Relaxed crystal structures

Ag2CdGeTe2Se2 (C2), relaxed in r2SCAN+rVV10:
{"group": "C2", "cell": {"a": 8.782, "b": 11.857, "c": 6.287, "beta": 135.22}, "sites": [["Ag", "2a", 0, 0, 0], ["Ag", "2b", 0, 0.7234, 0.5], ["Cd", "2b", 0, 0.2326, 0.5], ["Ge", "2a", 0, 0.4957, 0], ["Se", "4c", 0.2275, 0.6088, 1.0017], ["Te", "4c", 0.2474, 0.371, 0.4802]]}
